Relaxed structures: amorphous SiO2/HfO2 with an oxide layer of 75% Al and 25% Yb

Each slab has the added oxide between SiO2 below and HfO2 above. Learned potentials melted, quenched and relaxed it. DFT then relaxed only its middle, for up to 12 steps.

A slab (Al6Hf24O108Si24Yb2), relaxed in r2SCAN:
164
Lattice="10.5 0 0 0 10.5 0 0 0 29" pbc="T T F"
O 5.556 5.339 5.402
O 2.915 6.08 5.428
O 3.831 10.454 5.441
O 4.749 7.971 5.522
O 6.627 9.704 5.545
O 1.243 9.675 5.676
Si 4.431 6.442 5.907
O 9.223 9.119 5.944
O 7.293 3.114 5.954
Si 5.069 9.499 5.981
O 1.045 4.351 6.062
O 0.517 7.113 6.061
Si 2.395 0.167 6.239
O 1.891 1.73 6.294
Si 1.555 5.878 6.318
O 9.864 2.401 6.365
Si 6.113 4.17 6.4
Si 0.204 8.68 6.452
Si 7.862 9.688 6.622
Si 0.844 2.901 6.799
Si 8.362 2.306 6.931
O 4.822 3.277 6.872
O 8.015 0.734 7.11
O 4.457 6.346 7.521
O 5.171 9.845 7.58
O 6.718 4.893 7.739
O 2.683 10.059 7.726
O 7.599 8.615 7.837
O 1.917 5.953 7.899
O 0.293 8.938 8.059
O 8.348 3.036 8.402
O 0.941 3.118 8.412
Si 4.509 2.993 8.452
Si 3.371 5.82 8.584
Si 4.021 10.445 8.562
O 3.85 1.557 8.651
Si 7.117 3.914 8.983
O 3.652 4.265 9.001
O 5.892 2.903 9.255
Si 7.749 8.337 9.453
Si 0.055 9.115 9.654
O 3.103 6.642 9.939
O 8.97 9.313 9.919
Si 1.216 3.348 10.004
O 3.999 9.791 10.003
O 8.181 6.895 10.06
O 6.307 8.59 10.117
O 0.599 7.683 10.217
O 7.465 4.53 10.395
O 0.764 10.403 10.393
O 1.056 4.952 10.49
O 2.576 2.748 10.551
Si 1.61 6.511 10.612
Si 5.171 9.283 10.994
O 0.186 2.536 11.088
Si 7.916 5.813 11.284
O 5.847 0.029 11.718
Si 0.541 0.936 11.66
O 4.375 8.254 11.968
O 9.277 5.354 12.066
Al 2.999 2.517 12.194
O 1.969 6.824 12.168
O 4.685 2.361 12.433
O 6.788 6.205 12.358
O 9.861 0.457 12.607
O 1.911 1.115 12.621
Si 3.18 7.659 12.831
Si 5.453 1.033 12.945
Hf 0.075 4.213 12.994
O 2.197 3.837 13.136
O 4.321 0.236 13.794
O 6.778 1.265 13.801
O 3.821 6.569 13.882
O 9.895 2.801 14.048
O 2.627 8.67 13.977
Al 9.786 1.077 14.235
Yb 6.116 5.952 14.289
O 0.618 5.365 14.554
Hf 2.701 5.008 14.727
Hf 2.653 0.191 14.772
O 4.625 4.387 14.943
O 0.626 0.211 15.125
O 7.922 5.666 15.188
Al 3.552 7.915 15.406
O 10.022 7.991 15.428
O 8.698 0.379 15.502
Al 7.026 1.046 15.498
O 5.348 7.822 15.525
Hf 9.596 6.187 15.924
Al 9.965 9.609 16.027
O 3.488 1.436 16.156
O 6.505 2.564 16.185
O 2.875 6.545 16.292
O 3.154 9.406 16.273
O 5.91 10.399 16.29
O 2.519 3.805 16.367
Hf 4.747 3.132 16.57
Si 6.085 8.819 16.616
O 7.592 8.411 16.817
O 0.199 4.788 17.186
Si 1.357 3.709 17.489
Hf 3.952 0.093 17.797
O 4.899 4.996 17.784
O 10.289 9.363 17.76
O 0.762 2.279 17.882
O 9.128 6.409 17.928
O 5.118 8.788 18.01
O 4.84 1.891 18.224
Hf 3.178 6.098 18.237
Yb 8.48 8.454 18.709
O 8.092 2.124 18.772
O 2.023 4.541 18.791
O 1.613 7.179 18.867
O 2.371 10.214 18.877
Hf 0.05 5.703 19.169
Hf 9.912 1.976 19.308
O 7.223 10.168 19.316
Hf 0.921 9.092 19.398
Hf 6.32 1.649 19.533
Hf 5.973 5.564 19.46
O 6.821 7.403 19.591
Al 5.918 9.047 19.715
O 4.343 6.68 19.784
O 4.829 0.036 19.931
O 5.745 3.65 19.943
O 9.911 3.882 19.936
O 10.049 0.093 19.996
O 9.917 7.426 20.03
O 0.683 1.93 21.573
O 5.933 1.93 21.571
O 0.684 5.43 21.575
O 5.934 5.432 21.573
O 0.687 8.925 21.578
O 5.935 8.928 21.574
O 3.406 1.938 21.767
O 8.656 1.929 21.765
O 3.405 5.441 21.769
O 8.657 5.433 21.769
O 3.406 8.935 21.768
O 8.658 8.93 21.768
Hf 4.521 0.186 22.055
Hf 9.772 0.181 22.056
Hf 4.521 3.689 22.055
Hf 9.771 3.681 22.056
Hf 4.524 7.187 22.057
Hf 9.775 7.182 22.061
Hf 1.936 1.936 23.157
Hf 7.184 1.929 23.156
Hf 1.936 5.437 23.161
Hf 7.186 5.431 23.158
Hf 1.939 8.934 23.162
Hf 7.187 8.93 23.158
O 0.64 0.186 23.531
O 5.889 0.184 23.53
O 0.64 3.687 23.531
O 5.89 3.685 23.529
O 0.645 7.181 23.536
O 5.894 7.182 23.531
O 3.082 0.188 23.58
O 8.331 0.18 23.58
O 3.082 3.688 23.581
O 8.331 3.679 23.579
O 3.088 7.189 23.588
O 8.336 7.182 23.586

A slab (Al6Hf24O108Si24Yb2), relaxed in r2SCAN:
164
Lattice="10.5 0 0 0 10.5 0 0 0 28" pbc="T T F"
O 7.792 6.409 5.041
O 5.131 6.697 5.149
O 9.318 0.576 5.154
O 4.4 3.028 5.231
O 6.5 4.325 5.194
O 0.735 9.336 5.178
O 9.634 3.344 5.325
O 1.735 3.892 5.416
O 2.828 7.731 5.438
O 7.236 1.981 5.479
O 10.344 5.91 5.532
Si 6.416 5.857 5.615
Si 8.843 1.992 5.814
Si 5.953 2.95 5.796
O 9.013 8.357 5.794
Si 0.259 4.372 5.935
Si 9.833 9.723 5.891
Si 9.035 6.769 5.996
Si 2.049 9.017 6.036
Si 3.193 3.701 6.144
O 2.794 10.474 6.143
Si 3.943 6.858 6.251
O 3.531 5.275 6.625
O 6.294 5.914 7.245
O 3.059 2.506 7.266
O 9.304 1.963 7.383
O 5.747 2.725 7.385
Si 2.815 0.906 7.496
O 4.352 7.884 7.488
O 1.593 8.544 7.518
O 9.842 10.011 7.491
O 0.318 4.396 7.562
O 8.743 6.346 7.569
Si 10.226 0.905 8.217
O 1.346 0.961 8.187
Si 7.461 5.685 8.347
O 3.918 0.04 8.381
O 7.516 4.09 8.664
Si 4.301 8.986 8.712
Si 6.498 2.787 8.828
O 1.611 6.312 8.924
Si 0.621 5.025 9.012
Si 1.65 7.93 9.012
O 7.004 1.236 9.106
O 5.779 9.224 9.351
O 3.087 8.403 9.65
O 9.859 1.154 9.751
O 1.273 3.784 9.797
O 7.415 6.319 9.847
O 0.356 8.49 9.786
O 9.851 5.496 9.866
O 8.3 9.453 9.899
Si 6.913 10.284 9.879
O 5.502 3.14 10.074
Si 9.591 8.873 10.723
Si 8.701 6.047 10.857
Si 1.707 3.278 11.25
Si 10.34 1.103 11.304
O 6.557 0.175 11.427
O 1.389 1.677 11.387
O 3.246 3.719 11.402
Si 4.811 3.377 11.52
O 9.115 7.508 11.475
O 10.131 10.039 11.722
O 8.519 4.967 12.026
O 9.422 2.064 12.172
O 4.673 1.915 12.314
O 0.873 4.028 12.423
Si 5.428 0.463 12.503
O 5.539 4.435 12.464
O 4.298 9.857 12.693
Al 9.06 3.56 12.918
O 7.59 3.054 13.813
Al 6.474 4.415 13.928
O 5.963 0.776 14.03
Al 0.92 4.55 14.047
Al 4.261 8.822 14.094
O 3.092 7.564 14.202
O 0.741 9.402 14.432
O 9.756 4.153 14.513
O 7.45 5.861 14.467
O 0.574 6.223 14.462
O 8.821 0.121 14.57
Yb 4.017 1.754 14.722
O 5.839 8.396 14.659
Al 9.341 5.992 14.947
O 8.972 7.979 14.908
Hf 7.517 1.429 15.074
O 2.28 4.328 15.143
Al 7.234 7.518 15.072
Si 9.779 9.431 15.122
O 5.396 3.584 15.155
O 2.025 1.495 15.407
O 3.837 9.999 15.462
Hf 2.316 6.536 15.592
Hf 1.823 10.083 15.933
O 6.786 0.323 16.56
O 10.314 10.036 16.611
O 8.976 5.767 16.679
O 1.086 7.567 16.72
O 7.527 2.786 16.844
O 3.881 7.347 16.798
O 7.104 7.666 16.805
O 3.983 2.13 16.858
Yb 5.462 8.958 16.945
Hf 2.023 3.207 16.955
O 0.165 2.3 17.075
Hf 5.432 3.644 17.192
Hf 9.331 3.85 17.494
O 3.587 4.623 17.501
O 0.799 4.761 17.501
O 2.063 0.01 17.976
O 6.012 5.267 18.081
Hf 10.456 0.766 18.42
Hf 7.22 1.062 18.419
Hf 7.612 6.539 18.395
Hf 0.331 6.583 18.362
Hf 4.065 6.363 18.491
Hf 3.742 1.017 18.581
O 5.371 10.406 18.567
O 8.76 10.389 18.633
O 9.04 2.35 18.944
O 2.248 2.489 18.891
O 5.575 2.467 18.878
O 5.614 7.647 18.923
O 9.22 7.684 18.909
O 9.018 5.067 18.974
O 2.18 7.162 18.996
O 0.356 1.219 20.571
O 3.853 1.22 20.571
O 7.354 1.221 20.573
O 0.356 6.471 20.563
O 3.856 6.472 20.563
O 7.357 6.472 20.565
O 0.356 3.746 20.761
O 3.853 3.746 20.758
O 7.354 3.748 20.76
O 0.355 8.998 20.761
O 3.861 8.999 20.76
O 7.359 9 20.757
Hf 2.108 7.883 21.044
Hf 5.609 7.883 21.044
Hf 9.106 7.882 21.046
Hf 2.104 2.629 21.053
Hf 5.603 2.632 21.05
Hf 9.104 2.631 21.052
Hf 0.357 5.219 22.148
Hf 3.855 5.219 22.146
Hf 7.356 5.219 22.148
Hf 0.356 10.466 22.155
Hf 3.858 10.466 22.154
Hf 7.358 10.467 22.154
O 2.103 1.259 22.529
O 5.601 1.264 22.527
O 9.108 1.262 22.527
O 2.104 6.512 22.516
O 5.606 6.514 22.518
O 9.108 6.512 22.52
O 2.106 4.069 22.578
O 5.603 4.074 22.572
O 9.105 4.071 22.576
O 2.109 9.317 22.574
O 5.611 9.32 22.576
O 9.104 9.318 22.579

A slab (Al6Hf24O108Si24Yb2), relaxed in r2SCAN:
164
Lattice="10.5 0 0 0 10.5 0 0 0 29" pbc="T T F"
O 3.676 7.601 5.379
O 3.082 10.198 5.513
O 5.307 5.463 5.594
O 2.122 2.226 5.676
O 2.661 4.949 5.67
O 0.123 4.007 5.871
O 5.762 9.239 5.886
Si 3.829 6.07 5.976
O 0.396 0.261 6.104
O 7.866 4.524 6.128
O 7.292 7.121 6.119
Si 4.127 9.036 6.058
O 8.884 2.026 6.229
Si 1.704 3.715 6.232
O 8.358 9.813 6.183
Si 1.979 0.696 6.252
Si 6.698 5.622 6.475
Si 9.169 3.607 6.553
Si 7.172 8.71 6.552
Si 9.377 0.523 6.681
O 3.804 6.419 7.559
O 4.008 9.13 7.675
O 2.336 0.606 7.846
O 1.901 3.538 7.835
O 6.119 5.39 8.027
O 9.402 3.874 8.138
O 7.287 8.563 8.186
O 9.405 0.626 8.308
O 8.967 6.445 8.422
Si 3.455 10.267 8.67
Si 4.685 5.792 8.75
Si 9.754 5.168 9.043
O 0.86 5.498 9.095
Si 8.414 7.812 9.097
O 4.608 0.813 9.193
Si 2.043 4.359 9.225
O 3.626 4.73 9.421
O 7.259 0.624 9.534
Si 8.815 0.132 9.71
O 9.285 9.014 9.689
O 5.056 6.926 9.82
O 2.9 9.537 10.064
Si 5.857 1.013 10.231
O 7.668 7.155 10.402
O 1.519 3.661 10.604
O 9.467 4.63 10.558
O 5.871 2.484 10.947
Si 6.218 6.688 10.925
O 9.415 0.658 11.073
O 6.138 5.119 11.27
O 5.74 10.381 11.364
Si 0.262 4.253 11.499
Si 2.583 9.706 11.684
O 2.1 0.688 11.967
Si 5.966 3.697 12.048
O 5.881 7.7 12.118
O 0.587 5.701 12.186
O 1.304 8.757 12.289
Si 5.5 9.231 12.423
Yb 0.179 1.016 12.632
O 0.016 3.141 12.634
O 3.881 9.252 12.639
O 4.539 3.73 12.89
O 7.139 3.639 13.113
Hf 0.196 7.334 13.077
O 3.737 6.225 13.333
O 6.7 9.551 13.548
Si 3.597 4.646 13.789
O 8.879 7.558 13.991
O 8.839 1.532 14.122
O 2.225 4.045 14.238
Al 7.5 0.427 14.393
Al 7.834 3.037 14.57
O 6.329 1.666 14.705
Si 4.344 6.855 14.734
O 1.064 1.224 14.753
Yb 0.435 3.245 14.786
O 0.768 6.723 14.845
O 5.827 7.362 14.818
Al 7.348 8.247 14.82
O 9.097 4.472 14.894
O 4.208 5.205 15.366
O 3.301 7.742 15.533
O 3.99 0.302 15.784
Hf 9.362 6.249 15.844
O 7.543 9.856 15.805
Hf 2.089 0.387 16.195
Al 1.691 7.463 16.232
Hf 5.457 1.374 16.425
O 7.685 2.902 16.406
O 7.992 7.546 16.403
O 1.031 9.126 16.375
O 4.577 3.059 16.645
Si 4.114 4.536 16.945
O 10.415 3.277 16.992
O 0.222 6.782 17.251
Si 8.803 3.462 17.432
O 2.154 1.919 17.496
O 8.793 5.105 17.597
O 2.612 4.615 17.669
O 5.168 5.489 17.664
Hf 7.699 9.16 17.796
O 2.549 7.473 17.887
O 9.524 10.255 17.933
O 5.942 10.483 17.891
O 2.605 9.989 18.139
Al 1.228 3.361 18.23
Hf 0.472 8.724 18.419
Hf 4.226 8.671 18.385
O 6.164 7.926 18.474
O 8.652 2.621 18.809
O 9.015 7.946 18.866
O 4.503 1.803 19.265
Hf 2.69 1.037 19.404
Hf 2.477 6.07 19.411
Hf 9.545 6.083 19.351
Hf 9.589 1.01 19.5
O 0.859 2.124 19.529
O 0.745 4.729 19.513
Hf 5.795 6.08 19.455
Al 5.796 0.596 19.668
O 0.795 7.253 19.799
O 4.104 7.338 19.794
O 7.586 10.421 19.804
O 7.669 5.325 19.907
O 0.665 10.082 19.932
O 4.166 4.877 19.982
O 4.355 9.944 19.954
O 2.451 0.768 21.541
O 5.951 0.771 21.535
O 9.442 0.77 21.538
O 2.453 6.019 21.546
O 5.956 6.022 21.547
O 9.445 6.021 21.549
O 2.456 3.491 21.734
O 5.953 3.494 21.739
O 9.451 3.494 21.737
O 2.455 8.741 21.737
O 5.957 8.74 21.74
O 9.454 8.74 21.737
Hf 0.704 4.607 22.026
Hf 4.205 4.607 22.028
Hf 7.702 4.61 22.031
Hf 0.703 9.855 22.022
Hf 4.207 9.854 22.021
Hf 7.704 9.856 22.021
Hf 2.454 2.018 23.124
Hf 5.952 2.016 23.124
Hf 9.45 2.02 23.123
Hf 2.455 7.27 23.129
Hf 5.956 7.269 23.134
Hf 9.453 7.271 23.133
O 0.696 0.723 23.494
O 4.206 0.72 23.494
O 7.699 0.723 23.495
O 0.705 3.163 23.546
O 0.705 5.973 23.501
O 4.204 5.973 23.503
O 7.701 5.973 23.511
O 4.201 3.163 23.553
O 7.702 3.165 23.553
O 0.704 8.416 23.552
O 4.205 8.415 23.551
O 7.707 8.418 23.556

A slab (Al6Hf24O108Si24Yb2), relaxed in r2SCAN:
164
Lattice="10.5 0 0 0 10.5 0 0 0 29" pbc="T T F"
O 2.317 4.683 5.375
O 10.159 4.002 5.537
O 4.77 3.497 5.568
O 4.715 6.122 5.646
O 7.372 3.883 5.927
Si 3.841 4.795 5.967
O 1.594 2.268 6.149
Si 1.159 3.825 6.163
O 6.919 7.622 6.179
O 6.469 1.469 6.4
O 2.811 0.039 6.521
Si 6.066 3.047 6.451
Si 8.874 3.632 6.489
O 8.157 9.908 6.522
Si 5.41 7.195 6.655
O 4.389 8.449 6.723
O 8.982 2.022 6.782
O 9.612 7.793 6.936
Si 7.846 0.887 7.078
Si 8.081 8.376 7.063
Si 2.26 1.358 7.297
Si 3.17 9.232 7.414
O 3.602 4.779 7.566
O 1.856 8.238 7.581
O 1.033 4.197 7.75
O 8.996 4.578 7.811
O 5.712 3.369 8.023
O 3.384 2.216 8.11
Si 0.318 7.854 8.056
O 5.585 6.609 8.17
O 1.217 0.791 8.4
Si 4.162 3.597 8.509
O 7.567 8.204 8.622
O 7.768 0.681 8.663
Si 10.361 4.846 8.664
O 0.245 6.421 8.83
O 3.718 9.927 8.791
O 10.392 9.069 9.033
Si 6.776 6.904 9.265
O 7.509 5.493 9.483
Si 0.782 10.428 9.691
Si 6.939 1.233 10.021
O 7.359 2.829 10.031
O 9.84 4.133 10.011
O 3.945 3.945 10.053
O 5.299 0.886 10.156
Si 8.192 4.203 10.218
Si 3.874 10.396 10.301
O 2.202 0.082 10.582
O 10.187 0.573 10.673
O 6.386 7.332 10.81
O 7.645 0.604 11.371
O 4.176 9.309 11.42
Si 3.653 4.432 11.558
O 8.111 4.614 11.74
O 4.531 5.776 11.767
Si 9.212 0.4 11.952
O 2.131 4.736 12.103
Si 5.733 6.731 12.16
O 9.102 9.461 12.65
O 3.865 3.263 12.697
O 9.543 1.489 13.117
Al 4.045 9.158 13.129
Si 8.231 5.167 13.198
O 5.426 7.956 13.207
O 6.674 5.918 13.289
Si 2.408 3.718 13.418
Yb 7.22 9.45 13.513
O 1.267 2.633 13.6
O 9.299 6.295 13.553
O 4.776 0.103 13.752
O 8.247 3.908 14.171
Si 0.153 1.675 14.315
O 2.86 8.547 14.27
O 0.909 0.285 14.619
O 2.695 4.443 14.807
O 7.011 0.39 14.942
O 7.612 7.867 14.933
Al 6.288 6.68 14.996
Al 1.373 9.194 15.018
Al 9.269 7.195 15.08
Si 5.426 0.395 15.221
O 10.088 2.369 15.711
O 4.714 6.759 15.746
O 10.371 8.444 15.653
O 6.869 5.388 16.029
O 5.028 9.444 16.029
O 4.912 1.606 16.142
Hf 8.336 4.082 16.093
Al 3.685 8.165 16.08
O 9.569 5.8 16.209
Al 2.87 4.5 16.48
O 2.153 8.883 16.618
O 2.328 6.02 17.233
O 1.603 3.681 17.54
O 4.239 3.965 17.485
O 9.577 0.341 17.644
O 7.02 3.404 17.613
O 1.564 0.591 17.719
Hf 0.415 9.286 17.747
O 6.865 0.412 17.791
O 9.533 3.802 17.772
Hf 0.299 5.472 17.848
Yb 5.449 5.83 17.835
O 6.938 7.513 17.775
Hf 0.141 2.044 17.855
Hf 5.459 2.032 18.022
O 4.183 7.857 18.021
Hf 5.771 9.201 17.979
O 0.573 7.381 18.309
O 4.455 0.091 18.541
Hf 2.549 7.167 19.086
Hf 8.22 0.332 19.249
O 9.22 5.68 19.221
O 9.269 8.997 19.204
Hf 2.737 0.578 19.321
Hf 8.088 3.803 19.322
Hf 2.893 3.951 19.29
O 3.982 2.287 19.423
Hf 8.124 7.331 19.355
O 9.269 2.066 19.451
O 3.918 5.672 19.466
O 1.789 9.183 19.565
O 1.431 2.2 19.716
O 1.393 5.426 19.716
O 6.744 5.524 19.678
O 6.722 2.123 19.773
O 6.732 9.123 19.792
O 2.63 0.347 21.373
O 7.881 0.34 21.381
O 2.628 3.849 21.377
O 7.879 3.846 21.381
O 7.876 7.345 21.38
O 2.624 7.356 21.375
O 0.104 0.348 21.568
O 5.356 0.347 21.574
O 0.103 3.849 21.569
O 5.355 3.847 21.575
O 0.1 7.35 21.569
O 5.351 7.347 21.572
Hf 1.221 2.098 21.858
Hf 6.471 2.096 21.867
Hf 1.217 5.601 21.86
Hf 6.468 5.599 21.865
Hf 1.22 9.099 21.857
Hf 6.469 9.097 21.865
Hf 3.883 0.346 22.959
Hf 9.138 0.344 22.961
Hf 3.883 3.846 22.962
Hf 9.135 3.846 22.962
Hf 3.88 7.349 22.96
Hf 9.133 7.347 22.961
O 2.592 2.1 23.33
O 7.844 2.099 23.336
O 2.588 5.603 23.331
O 7.842 5.599 23.335
O 2.591 9.103 23.331
O 7.842 9.096 23.337
O 5.032 2.096 23.387
O 10.284 2.096 23.382
O 5.029 5.598 23.387
O 10.282 5.598 23.384
O 5.031 9.095 23.387
O 10.284 9.098 23.384

A slab (Al6Hf24O108Si24Yb2), relaxed in r2SCAN:
164
Lattice="10.5 0 0 0 10.5 0 0 0 29" pbc="T T F"
O 1.498 8.148 5.49
O 4.139 8.991 5.619
O 9.318 9.075 5.592
O 3.448 6.298 5.91
O 6.758 9.815 5.859
Si 2.994 7.885 6.093
Si 0.307 8.926 6.281
O 0.81 10.486 6.384
Si 5.265 9.789 6.545
Si 8.231 9.89 6.518
O 5.073 0.924 6.72
O 8.931 0.849 6.909
O 4.364 3.748 6.95
O 0.397 2.699 7.162
Si 3.603 5.219 7.17
Si 0.012 1.104 7.272
Si 4.455 2.186 7.557
O 2.082 4.79 7.601
O 2.825 8.132 7.7
O 10.45 8.149 7.699
O 2.952 1.601 7.755
O 5.263 8.869 7.923
O 8.076 9.159 7.951
Si 1.056 3.74 8.271
O 4.382 6.175 8.278
O 8.307 6.559 8.37
Si 9.045 8.014 8.529
Si 4.171 7.804 8.559
O 0.596 0.721 8.771
O 5.297 2.321 8.956
Si 2.056 1.378 9.088
O 6.665 4.502 9.071
O 10.365 4.466 9.077
O 1.781 2.933 9.503
Si 7.545 5.765 9.556
Si 5.859 3.424 9.941
O 9.098 8.463 10.117
O 2.848 0.552 10.198
O 6.522 6.791 10.155
O 4.301 8.04 10.159
Si 9.918 4.351 10.655
O 8.588 5.265 10.713
O 6.862 2.561 10.847
O 4.697 4.09 10.844
O 9.538 2.807 11.082
Si 5.654 7.772 11.064
O 8.515 0.43 11.25
O 6.665 9.059 11.244
Si 8.29 9.282 11.297
Si 8.163 1.991 11.519
Si 2.879 0.73 11.823
O 0.468 4.876 11.803
O 3.851 1.983 12.185
Si 4.183 3.551 12.293
O 1.418 1.079 12.361
O 5.353 7.002 12.431
O 3.693 9.913 12.357
O 8.896 8.799 12.706
O 2.871 4.405 12.774
O 8.068 2.298 13.113
Si 1.345 4.7 13.156
O 5.351 3.692 13.362
Yb 10.305 1.667 13.514
O 2.428 8.125 13.767
Si 3.677 9.123 13.774
Al 5.74 7.03 14.114
Al 6.679 2.997 14.238
O 0.665 3.559 14.164
O 1.23 5.889 14.336
Al 8.741 8.446 14.364
O 5.097 8.647 14.415
O 7.612 6.985 14.535
O 0.361 0.02 14.638
O 6.448 1.182 14.786
O 3.309 10.326 14.836
O 7.429 4.392 14.959
Al 1.329 7.582 14.967
O 5.059 6.011 15.337
O 8.082 9.736 15.326
O 10.098 7.912 15.399
O 9.017 1.805 15.54
Si 8.068 5.696 15.58
Si 7.79 0.754 15.66
Al 0.794 4.661 15.687
Hf 4.613 0.937 15.86
O 5.311 2.988 15.855
Al 4.334 4.547 15.866
O 9.62 5.333 15.893
O 2.702 1.694 15.997
Hf 1.535 10.465 16.042
O 2.571 4.333 16.078
O 2.19 8.421 16.413
O 7.615 6.501 17.023
O 7.272 1.117 17.232
O 4.841 9.877 17.24
O 0.749 1.479 17.443
O 0.165 9.592 17.43
Yb 9.38 2.673 17.536
O 0.605 4.041 17.458
Hf 9.504 7.956 17.55
Hf 2.34 2.757 17.702
O 7.623 3.889 17.675
O 4.514 4.402 17.672
O 0.882 6.903 17.674
Hf 5.884 8.016 17.723
O 4.252 1.761 17.788
O 3.956 7.256 17.833
O 7.687 8.945 17.776
Hf 5.949 2.854 18.013
Si 2.344 7.742 18.038
O 9.365 6.516 19.024
Hf 0.533 0.15 19.091
Hf 4.243 0.188 19.091
O 9.268 1.215 19.117
Hf 0.635 5.346 19.091
Hf 7.733 5.319 19.061
O 6.037 6.547 19.108
O 2.364 9.095 19.08
Hf 7.66 10.488 19.092
O 2.395 1.143 19.25
Hf 4.177 5.596 19.188
O 6.019 1.252 19.412
O 2.416 3.999 19.446
O 2.363 6.542 19.408
O 9.457 4.037 19.549
O 5.795 9.154 19.497
O 5.944 4.041 19.635
O 9.466 9.182 19.569
O 0.674 5.097 21.175
O 4.174 5.093 21.178
O 7.656 5.096 21.18
O 0.673 10.348 21.18
O 4.158 10.34 21.174
O 7.678 10.342 21.18
O 0.668 2.574 21.377
O 4.167 2.564 21.361
O 7.662 2.57 21.367
O 0.673 7.82 21.367
O 4.171 7.816 21.369
O 7.674 7.82 21.377
Hf 2.421 3.687 21.658
Hf 5.913 3.689 21.662
Hf 9.415 3.685 21.66
Hf 2.422 8.937 21.66
Hf 5.921 8.931 21.659
Hf 9.425 8.938 21.666
Hf 0.669 1.101 22.764
Hf 4.165 1.1 22.756
Hf 7.665 1.103 22.758
Hf 4.17 6.349 22.762
Hf 7.669 6.349 22.764
Hf 0.673 6.353 22.758
O 2.422 5.06 23.13
O 5.915 5.057 23.14
O 9.418 5.059 23.126
O 2.417 10.309 23.136
O 5.915 10.309 23.122
O 9.423 10.311 23.137
O 5.912 2.249 23.186
O 9.411 2.25 23.186
O 2.422 2.251 23.186
O 2.42 7.502 23.188
O 5.92 7.499 23.189
O 9.425 7.499 23.189

A slab (Al6Hf24O108Si24Yb2), relaxed in r2SCAN:
164
Lattice="10.5 0 0 0 10.5 0 0 0 29" pbc="T T F"
O 9.98 6.447 5.39
O 8.835 9.25 5.411
O 1.002 4.284 5.736
O 8.344 1.584 5.818
Si 9.176 7.733 6.029
O 8.813 4.104 6.132
O 4.013 0.08 6.192
O 3.7 4.014 6.154
Si 10.143 5.045 6.231
O 7.734 7.048 6.221
O 5.351 8.254 6.185
Si 8.335 0.041 6.34
O 2.123 1.965 6.257
O 6.27 3.27 6.402
Si 2.203 3.553 6.562
O 1.362 9.98 6.616
Si 7.845 2.907 6.653
O 6.756 10.362 6.679
Si 2.582 0.539 6.844
O 5.545 5.747 6.772
Si 5.262 9.753 6.808
Si 6.294 7.138 6.902
Si 5.084 4.227 6.97
O 10.095 8.07 7.325
O 9.394 0.018 7.595
Si 0.196 9.522 7.681
O 10.331 5.324 7.833
O 1.98 3.914 8.15
O 7.871 2.614 8.268
O 2.798 0.661 8.444
O 6.611 7.559 8.449
O 4.989 9.603 8.395
O 4.756 4.007 8.54
Si 0.583 4.335 8.88
O 10.26 2.956 9.052
O 0.914 9.46 9.13
Si 6.098 8.812 9.289
Si 8.771 2.737 9.586
O 7.333 9.784 9.599
Si 2.036 10.447 9.712
O 0.906 5.308 10.105
Si 5.05 3.902 10.215
O 8.855 1.305 10.278
O 8.412 4.041 10.479
O 2.905 9.354 10.498
O 6.048 5.157 10.598
O 5.375 8.342 10.656
O 1.372 0.929 10.802
Si 8.2 10.447 10.771
O 4.845 0.401 10.877
O 5.91 2.638 10.933
O 3.664 3.865 11.087
O 8.245 6.686 11.138
Si 7.548 5.192 11.244
Si 4.311 9.436 11.207
O 9.248 9.297 11.268
Si 1.451 6.073 11.415
O 2.901 6.784 11.382
Si 5.793 1.28 11.85
O 0.278 7.154 11.87
Si 9.244 7.742 11.904
O 7.227 0.438 12.001
Si 1.052 1.198 12.375
Si 2.834 3.771 12.528
O 1.588 4.835 12.47
O 10.011 1.317 12.807
O 2.098 2.347 12.76
O 7.583 4.83 12.833
Al 3.743 7.293 12.825
O 4.203 9.064 12.792
O 5.152 1.145 13.31
O 1.417 10.377 13.33
O 8.81 8.149 13.406
O 5.089 6.596 13.705
O 3.703 4.074 13.833
Yb 9.46 10.116 13.931
O 2.497 7.017 14.009
O 10.13 5.842 14.324
Al 4.747 10.2 14.276
Hf 8.479 5.011 14.529
Al 0.883 7.002 14.635
O 6.174 9.061 14.785
Al 6.092 7.306 14.925
Si 1.722 9.967 14.896
O 0.603 8.737 14.984
Yb 3.523 5.571 15.215
O 3.264 9.729 15.158
O 7.614 6.5 15.622
O 8.305 0.391 15.722
O 8.464 3.405 15.692
O 1.093 0.583 15.904
O 5.31 0.593 15.852
O 1.457 6.133 16.115
Al 6.769 10.042 16.162
O 5.077 6.769 16.265
Hf 8.261 2.007 16.982
O 7.028 8.625 17.344
O 6.333 2.976 17.389
O 3.558 4.854 17.39
Al 1.308 1.286 17.49
Hf 4.897 1.467 17.543
O 2.925 2.104 17.609
O 10.238 2.24 17.64
Hf 8.22 6.896 17.596
O 10.022 7.993 17.582
O 6.812 0.592 17.809
Hf 1.045 6.588 17.908
O 2.936 7.588 17.892
O 9.629 5.44 18.046
Hf 4.673 6.437 18.133
O 6.738 5.771 18.329
O 1.352 10.321 18.603
O 4.59 10.315 18.712
Hf 3.068 3.741 19.02
Hf 10.228 3.737 19.071
Hf 6.389 3.955 19.13
O 1.42 4.999 19.073
Hf 3.056 9.11 19.13
Hf 10.111 9.26 19.149
Hf 6.792 9.525 19.138
O 8.285 3.048 19.339
O 8.584 10.439 19.335
O 4.847 2.518 19.507
O 8.26 7.885 19.53
O 1.342 2.567 19.618
O 4.668 5.014 19.596
O 1.217 7.924 19.646
O 4.881 7.938 19.577
O 3.063 3.773 21.202
O 6.568 3.777 21.204
O 10.065 3.774 21.198
O 3.078 9.027 21.209
O 6.574 9.028 21.214
O 10.069 9.023 21.211
O 10.07 1.249 21.393
O 3.07 1.25 21.399
O 6.57 1.254 21.405
O 3.07 6.503 21.396
O 6.569 6.504 21.404
O 10.07 6.502 21.397
Hf 1.319 2.368 21.683
Hf 4.819 2.369 21.69
Hf 8.321 2.369 21.686
Hf 1.32 7.619 21.691
Hf 4.821 7.62 21.696
Hf 8.321 7.622 21.696
Hf 3.066 5.033 22.783
Hf 6.568 5.034 22.788
Hf 10.067 5.032 22.781
Hf 3.071 10.285 22.791
Hf 6.571 10.286 22.795
Hf 10.072 10.287 22.789
O 1.318 0.936 23.214
O 4.818 0.936 23.219
O 8.325 0.937 23.216
O 1.316 3.743 23.152
O 4.817 3.743 23.157
O 8.319 3.744 23.155
O 1.318 6.183 23.212
O 4.815 6.182 23.219
O 8.32 6.184 23.216
O 1.323 8.994 23.16
O 4.822 8.996 23.165
O 8.322 8.995 23.168
